Relaxed structures from a DFT study of the aqueous cleavage of the Si-C bond of Si(OSiH3)3-CH3 (a cluster model of a low-k organosilicate) by HF; 3 further explicit waters

They can include metastable forms and fragments. Learned potentials proposed many of the starting structures.

The reactants' complex (1 C, 1 F, 19 H, 6 O and 4 Si atoms, singlet), relaxed in B3LYP-D4 in a continuum of water:
31
pbc="F F F"
Si 0.17 -2.352 1.063
O 0.706 -0.935 0.372
Si 0.267 -0.008 -0.917
O 0.667 -0.785 -2.291
Si 1.28 -2.123 -3.034
O -1.38 0.088 -0.889
Si -2.625 -0.321 -1.914
C 1.037 1.649 -0.807
F 0.225 4.313 2.138
O -2.165 0.872 1.744
O 2.191 0.526 2.328
O -0.008 2.038 2.936
H 1.349 -3.051 1.617
H -0.489 -3.181 0.026
H -0.792 -2.033 2.142
H 0.2 -2.777 -3.809
H 1.805 -3.061 -2.013
H 2.371 -1.704 -3.944
H -2.512 0.455 -3.171
H -2.57 -1.77 -2.213
H -3.883 0.013 -1.213
H 0.761 2.252 -1.685
H 0.698 2.174 0.099
H 2.135 1.565 -0.772
H 0.13 3.353 2.455
H -1.956 0.607 0.825
H -2.376 0.04 2.196
H 2.903 1.059 1.942
H 1.832 0.008 1.58
H 0.798 1.504 2.72
H -0.769 1.586 2.488

The products' complex (1 C, 1 F, 19 H, 6 O and 4 Si atoms, singlet), relaxed in B3LYP-D4 in a continuum of water:
31
pbc="F F F"
Si -1.855 -1.457 -2.259
O -1.77 -0.656 -0.8
Si -1.049 0.625 -0.114
O -0.268 0.206 1.219
Si 1.048 -0.048 2.179
O -0.193 1.486 -1.16
Si 1.219 1.808 -1.956
C 0.539 3.737 1.415
F -2.255 1.576 0.365
O -2.003 -2.765 1.227
O 1.258 -1.275 -1.054
O 0.505 -3.548 0.346
H -3.28 -1.483 -2.663
H -1.364 -2.837 -2.071
H -1.054 -0.742 -3.275
H 1.209 -1.502 2.398
H 2.26 0.511 1.542
H 0.802 0.627 3.474
H 1.14 3.214 -2.413
H 1.351 0.914 -3.128
H 2.373 1.644 -1.048
H -0.125 3.153 2.069
H 0.866 4.644 1.943
H -0.003 4.017 0.501
H 1.573 -1.565 -1.922
H -1.987 -2.411 2.13
H 1.417 3.133 1.149
H 1.011 -2.107 -0.586
H -2.081 -1.979 0.656
H 1.092 -3.611 1.114
H -0.376 -3.312 0.724

An intermediate (1 C, 1 F, 19 H, 6 O and 4 Si atoms, singlet), relaxed in B3LYP-D4 in a continuum of water:
31
pbc="F F F"
Si 2.905 0.211 1.024
O 1.374 -0.181 0.516
Si 0.039 0.85 0.319
O -1.066 -0.585 0.243
Si -1.977 -1.152 1.498
O -0.767 1.329 1.709
Si -0.583 2.534 2.811
C -0.426 1.471 -1.381
F 1.153 2.223 0.531
O -0.835 -2.093 -1.732
O -0.706 -0.867 -4.021
O 1.527 -2.563 -0.868
H 3.607 -1.089 1.179
H 2.898 0.895 2.337
H 3.647 1.017 0.028
H -3.145 -0.29 1.801
H -2.494 -2.476 1.06
H -1.182 -1.359 2.733
H 0.721 2.45 3.512
H -1.667 2.365 3.811
H -0.719 3.875 2.191
H -1.302 0.964 -1.807
H -0.627 2.553 -1.346
H 0.426 1.329 -2.068
H -1.008 -1.411 -0.948
H -0.804 -1.596 -2.618
H 0.109 -2.417 -1.515
H -0.661 0.093 -3.881
H -1.497 -1.003 -4.568
H 1.474 -1.761 -0.291
H 1.585 -3.317 -0.261
